Relaxed crystal structures

ThCu2P2 (P-3m1), relaxed in r2SCAN+rVV10:
{"group": "P-3m1", "cell": {"a": 3.993, "c": 6.472}, "sites": [["Th", "1a", 0, 0, 0], ["Cu", "2d", "1/3", "2/3", 0.3639], ["P", "2d", "1/3", "2/3", 0.7306]]}

Li2ThN2 (P-3m1), relaxed in r2SCAN+rVV10:
{"group": "P-3m1", "cell": {"a": 3.681, "c": 5.499}, "sites": [["Th", "1a", 0, 0, 0], ["Li", "2d", "1/3", "2/3", 0.4059], ["N", "2d", "1/3", "2/3", 0.7707]]}

Th(NH2)N (P21), relaxed in r2SCAN+rVV10:
{"group": "P2_1", "cell": {"a": 6.77, "b": 4.055, "c": 4.387, "beta": 113.37}, "sites": [["Th", "2a", 0.1793, 0.25, 0.3561], ["N", "2a", 0.0242, 0.2345, 0.7594], ["N", "2a", 0.5718, 0.1902, 0.7842], ["H", "2a", 0.536, 0.0069, 0.917], ["H", "2a", 0.6866, 0.3155, 0.9764]]}

Ba2ThN2 (P-3m1), relaxed in r2SCAN+rVV10:
{"group": "P-3m1", "cell": {"a": 3.771, "c": 10.553}, "sites": [["Th", "1a", 0, 0, 0], ["Ba", "2d", "1/3", "2/3", 0.29], ["N", "2d", "1/3", "2/3", 0.8778]]}

Ba2ThP2 (P-3m1), relaxed in r2SCAN+rVV10:
{"group": "P-3m1", "cell": {"a": 4.305, "c": 11.455}, "sites": [["Th", "1a", 0, 0, 0], ["Ba", "2d", "1/3", "2/3", 0.3062], ["P", "2d", "1/3", "2/3", 0.8605]]}

Ba2ThP2 (P-3m1), relaxed in r2SCAN+rVV10:
{"group": "P-3m1", "cell": {"a": 4.325, "c": 22.357}, "sites": [["Ba", "1a", 0, 0, 0], ["P", "2d", "1/3", "2/3", 0.0949], ["Th", "2d", "1/3", "2/3", 0.8377], ["P", "2c", 0, 0, 0.2352], ["Ba", "2d", "1/3", "2/3", 0.3213], ["Ba", "1b", 0, 0, 0.5]]}

Sr2ThP2 (P-3m1), relaxed in r2SCAN+rVV10:
{"group": "P-3m1", "cell": {"a": 4.247, "c": 21.137}, "sites": [["Sr", "1a", 0, 0, 0], ["P", "2d", "1/3", "2/3", 0.0906], ["Th", "2d", "1/3", "2/3", 0.8362], ["P", "2c", 0, 0, 0.2422], ["Sr", "2d", "1/3", "2/3", 0.3267], ["Sr", "1b", 0, 0, 0.5]]}

Ba2ThN2 (P-3m1), relaxed in r2SCAN+rVV10:
{"group": "P-3m1", "cell": {"a": 3.792, "c": 20.781}, "sites": [["Ba", "1a", 0, 0, 0], ["N", "2d", "1/3", "2/3", 0.0962], ["Th", "2d", "1/3", "2/3", 0.8476], ["N", "2c", 0, 0, 0.2175], ["Ba", "2d", "1/3", "2/3", 0.3009], ["Ba", "1b", 0, 0, 0.5]]}

Th(NH2)N (P-3m1), relaxed in r2SCAN+rVV10:
{"group": "P-3m1", "cell": {"a": 3.834, "c": 5.107}, "sites": [["Th", "1a", 0, 0, 0], ["N", "2d", "1/3", "2/3", 0.2097], ["H", "2d", "1/3", "2/3", 0.411]]}

Th(NH2)N (P21/m), relaxed in r2SCAN+rVV10:
{"group": "P2_1/m", "cell": {"a": 5.033, "b": 3.892, "c": 6.081, "beta": 110.33}, "sites": [["Th", "2e", 0.1683, 0.25, 0.2948], ["N", "2e", 0.7263, 0.25, 0.4265], ["N", "2e", 0.7694, 0.25, 0.9326], ["H", "2e", 0.5541, 0.25, 0.8945], ["H", "2e", 0.6633, 0.25, 0.2454]]}

Th(NH2)N (P21/m), relaxed in r2SCAN+rVV10:
{"group": "P2_1/m", "cell": {"a": 5.045, "b": 3.856, "c": 12.444, "beta": 97.57}, "sites": [["Th", "2e", 0.224, 0.25, 0.4051], ["Th", "2e", 0.0576, 0.75, 0.1351], ["N", "2e", 0.2301, 0.25, 0.0407], ["N", "2e", 0.3554, 0.75, 0.3], ["N", "2e", 0.9089, 0.25, 0.2356], ["N", "2e", 0.747, 0.25, 0.4669], ["H", "2e", 0.7326, 0.25, 0.3833], ["H", "2e", 0.4328, 0.25, 0.0379], ["H", "2e", 0.5604, 0.75, 0.3115], ["H", "2e", 0.7031, 0.25, 0.2247]]}

Th(NH2)N (Pnma), relaxed in r2SCAN+rVV10:
{"group": "Pnma", "cell": {"a": 9.546, "b": 3.901, "c": 6.091}, "sites": [["Th", "4c", 0.1645, 0.25, 0.1055], ["N", "4c", 0.3953, 0.25, 0.3621], ["N", "4c", 0.3553, 0.25, 0.852], ["H", "4c", 0.4208, 0.25, 0.1974], ["H", "4c", 0.462, 0.25, 0.8735]]}

Th(NH2)N (Pa-3), relaxed in r2SCAN+rVV10:
{"group": "Pa-3", "cell": {"a": 6.056}, "sites": [["Th", "4a", 0, 0, 0], ["N", "8c", 0.3271, 0.3271, 0.3271], ["H", "8c", 0.426, 0.426, 0.426]]}

Th(NH2)N (P21/c), relaxed in r2SCAN+rVV10:
{"group": "P2_1/c", "cell": {"a": 5.902, "b": 6.061, "c": 6.402, "beta": 104.25}, "sites": [["Th", "4e", 0.286, 0.0665, 0.2153], ["N", "4e", 0.042, 0.2872, 0.3803], ["N", "4e", 0.4448, 0.7508, 0.4824], ["H", "4e", 0.9368, 0.1717, 0.4279], ["H", "4e", 0.2914, 0.687, 0.3868]]}

Th(NH2)N (P21/c), relaxed in r2SCAN+rVV10:
{"group": "P2_1/c", "cell": {"a": 6.441, "b": 5.994, "c": 5.932, "beta": 104.71}, "sites": [["Th", "4e", 0.1743, 0.0307, 0.3006], ["N", "4e", 0.0364, 0.7467, 0.5103], ["N", "4e", 0.4329, 0.122, 0.7274], ["H", "4e", 0.3744, 0.5039, 0.3105], ["H", "4e", 0.4657, 0.7057, 0.6384]]}
